Relaxed structures: Pnma GdGaO3(001) on P21/c LaTaO4(100)

1 cell of GdGaO3(001) on 1 of LaTaO4(100), with [100] along [010]; the film is strained by +2.9% and +0.6% in the plane and −1.3% along its normal. The learned potential PET-MAD placed the film on the substrate, for up to three pairs of terminations. DFT then relaxed up to 6 Å on each side of the interface, with the rest of the substrate held and the rest of the film rigid, and the same atoms of each slab alone.

The interface (14 Ga, 14 Gd, 12 La, 90 O and 12 Ta atoms), relaxed in r2SCAN+rVV10:
142
Lattice="5.5612 0 0 0 7.7989 0 0 0 53.76" pbc="T T F"
O 0.044 1.826 7.123
O 2.738 5.723 7.124
O 2.841 1.549 7.44
O 5.502 5.449 7.439
La 4.105 3.585 7.736
La 4.237 7.484 7.743
Ta 1.314 1.712 8.551
O 1.811 3.674 8.645
Ta 1.468 5.61 8.552
O 0.972 7.573 8.642
O 5.115 2.254 9.572
O 3.227 6.155 9.574
O 2.341 1.475 10.283
O 0.441 5.376 10.284
O 4.637 0.027 11.174
Ta 4.073 1.917 11.192
O 3.706 3.927 11.175
Ta 4.27 5.817 11.193
La 1.271 0.104 12.502
O 5.506 2.197 12.454
La 1.509 4.004 12.502
O 2.836 6.096 12.454
O 2.873 1.884 12.795
O 5.469 5.783 12.795
O 0.092 0.253 14.546
O 2.689 4.153 14.546
La 4.052 2.033 14.839
La 4.29 5.932 14.839
O 0.056 3.839 14.888
O 2.725 7.739 14.888
Ta 1.301 0.177 16.151
O 1.86 2.111 16.157
Ta 1.479 4.077 16.151
O 0.921 6.011 16.157
O 5.09 0.714 17.001
O 3.252 4.613 17.001
O 0.471 3.814 17.808
O 2.31 7.713 17.808
Ta 4.082 0.451 18.657
O 3.702 2.416 18.652
Ta 4.26 4.35 18.657
O 4.64 6.316 18.652
O 5.506 0.688 19.92
O 2.836 4.587 19.92
La 1.509 2.494 19.969
La 1.271 6.394 19.969
O 2.873 0.375 20.262
O 5.469 4.274 20.262
O 2.689 2.643 22.013
O 0.092 6.543 22.013
La 4.052 0.524 22.306
La 4.29 4.423 22.306
O 0.056 2.33 22.355
O 2.725 6.23 22.355
O 1.844 0.602 23.64
Ta 1.486 2.579 23.618
O 0.949 4.497 23.649
Ta 1.289 6.485 23.614
O 3.262 2.993 24.484
O 5.133 6.922 24.528
O 0.489 2.33 25.286
O 2.315 6.237 25.257
O 4.553 4.687 26.122
O 3.827 0.784 26.16
Ta 4.224 2.716 26.206
Ta 4.088 6.604 26.241
La 1.47 0.784 27.091
La 1.305 4.738 27.065
O 2.689 2.877 27.263
O 5.545 6.766 27.466
O 2.895 6.529 27.721
O 5.407 2.671 27.798
O 1.077 0.604 29.381
O 1.01 4.923 29.373
Gd 0.172 2.759 30.038
Gd 5.223 6.674 30.064
O 2.461 2.774 30.173
Ga 2.565 4.727 30.446
Ga 2.583 0.815 30.477
O 2.967 6.662 30.7
O 4.401 1.131 31.094
O 4.39 4.393 31.107
O 1.636 1.07 32.068
O 1.63 4.479 32.054
O 0.062 6.672 32.282
Gd 3.016 2.784 32.724
Ga 5.439 0.81 32.838
Ga 5.436 4.729 32.826
Gd 2.274 6.665 33.005
O 5.246 2.766 33.287
O 3.795 0.406 33.869
O 3.792 5.124 33.869
O 0.954 0.39 34.476
O 0.954 5.144 34.471
O 2.462 2.768 34.905
Gd 5.057 6.668 35.329
Ga 2.633 0.818 35.446
Ga 2.633 4.718 35.447
Gd 0.21 2.768 35.565
O 2.805 6.667 35.987
O 4.281 1.278 36.497
O 4.281 4.257 36.498
O 1.501 1.28 37.003
O 1.501 4.256 37.002
O 0.025 6.667 37.513
Gd 2.99 2.767 37.937
Ga 5.414 0.819 38.054
Ga 5.414 4.716 38.054
Gd 2.277 6.667 38.172
O 5.242 2.768 38.595
O 3.766 0.358 39.105
O 3.766 5.178 39.105
O 0.986 0.357 39.61
O 0.985 5.178 39.612
O 2.462 2.768 40.12
Gd 5.057 6.668 40.544
Ga 2.633 0.818 40.661
Ga 2.633 4.718 40.662
Gd 0.21 2.768 40.779
O 2.805 6.667 41.203
O 4.281 1.278 41.712
O 4.281 4.257 41.714
O 1.485 1.287 42.216
O 1.485 4.249 42.216
O 0.063 6.668 42.716
Gd 2.973 2.768 43.137
Ga 5.415 0.815 43.266
Ga 5.414 4.722 43.266
Gd 2.238 6.665 43.419
O 5.16 2.766 43.825
O 3.709 0.427 44.129
O 3.706 5.101 44.129
O 0.977 0.411 44.87
O 0.974 5.123 44.871
O 2.285 2.766 45.561
Ga 2.766 0.795 45.761
Ga 2.768 4.739 45.763
Gd 5.008 6.67 45.84
Gd 5.519 2.771 45.952
O 2.759 6.663 46.173
O 4.419 1.006 46.666
O 4.42 4.53 46.669

The strained slab of Pnma GdGaO3(001) alone (14 Ga, 14 Gd and 42 O atoms), relaxed in r2SCAN+rVV10:
70
Lattice="5.5612 0 0 0 7.7989 0 0 0 30.24" pbc="T T F"
O 0.859 0.634 6.461
O 0.858 4.894 6.461
O 2.501 2.764 7.027
Gd 5.283 6.664 7.202
Gd 0.229 2.764 7.314
Ga 2.486 0.827 7.39
Ga 2.486 4.701 7.39
O 2.934 6.663 7.601
O 4.271 1.177 8.265
O 4.271 4.351 8.265
O 1.539 1.154 9.026
O 1.539 4.375 9.026
O 0.052 6.663 9.376
Gd 3.004 2.764 9.745
Ga 5.398 0.815 9.903
Ga 5.398 4.713 9.903
Gd 2.282 6.663 10.01
O 5.226 2.764 10.373
O 3.759 0.385 10.931
O 3.759 5.143 10.932
O 0.955 0.381 11.496
O 0.955 5.148 11.496
O 2.454 2.764 11.957
Gd 5.05 6.664 12.381
Ga 2.626 0.814 12.497
Ga 2.626 4.714 12.498
Gd 0.202 2.764 12.616
O 2.797 6.664 13.039
O 4.273 1.275 13.548
O 4.274 4.254 13.55
O 1.493 1.276 14.054
O 1.493 4.253 14.054
O 0.017 6.664 14.565
Gd 2.982 2.764 14.988
Ga 5.407 0.816 15.105
Ga 5.406 4.713 15.106
Gd 2.269 6.663 15.223
O 5.235 2.764 15.647
O 3.758 0.355 16.156
O 3.758 5.174 16.156
O 0.978 0.354 16.662
O 0.977 5.175 16.663
O 2.454 2.764 17.172
Gd 5.05 6.664 17.596
Ga 2.626 0.814 17.712
Ga 2.626 4.714 17.713
Gd 0.202 2.764 17.831
O 2.797 6.664 18.254
O 4.273 1.275 18.763
O 4.274 4.254 18.765
O 1.477 1.283 19.268
O 1.477 4.245 19.268
O 0.055 6.664 19.768
Gd 2.965 2.764 20.189
Ga 5.407 0.812 20.318
Ga 5.406 4.718 20.318
Gd 2.23 6.661 20.471
O 5.153 2.763 20.876
O 3.702 0.423 21.181
O 3.698 5.098 21.18
O 0.969 0.407 21.922
O 0.966 5.119 21.923
O 2.277 2.763 22.612
Ga 2.759 0.792 22.812
Ga 2.76 4.735 22.814
Gd 5 6.666 22.892
Gd 5.512 2.767 23.003
O 2.752 6.66 23.225
O 4.411 1.003 23.717
O 4.413 4.526 23.72
